Relaxed structures: Cu6Sn5 with Fe on 6 of 12 Cu sites and Zn on 4 of 10 Sn sites

The cell and atoms relaxed within their starting symmetry. The learned potential PET-MAD chose the sites of any additives.

The crystal (Cu6Fe6Sn6Zn4), relaxed in r2SCAN:
22
Lattice="6.4259 0.1042 0.0015 2.6184 5.9514 0.0015 1.2377 0.8277 9.4873" pbc="T T T"
Cu 9.024 6.039 0.086
Zn 4.862 4.48 0.252
Cu 2.031 1.116 1.11
Sn 7.856 3.929 1.378
Cu 3.814 2.676 1.874
Zn 6.013 1.585 2.291
Fe 3.543 5.279 2.341
Fe 5.604 4.199 2.723
Zn 2.883 0.771 3.42
Cu 7.702 5.375 3.635
Sn 3.529 3.616 4.395
Cu 3.259 6.355 4.647
Sn 6.679 3.191 4.948
Fe 2.437 1.739 5.817
Sn 7.287 6.216 6.093
Fe 4.592 2.835 6.744
Fe 6.756 1.669 7.157
Sn 4.397 5.395 7.188
Fe 6.579 4.021 7.546
Sn 2.474 2.827 8.29
Cu 8.348 5.633 8.486
Zn 5.431 2.309 9.233
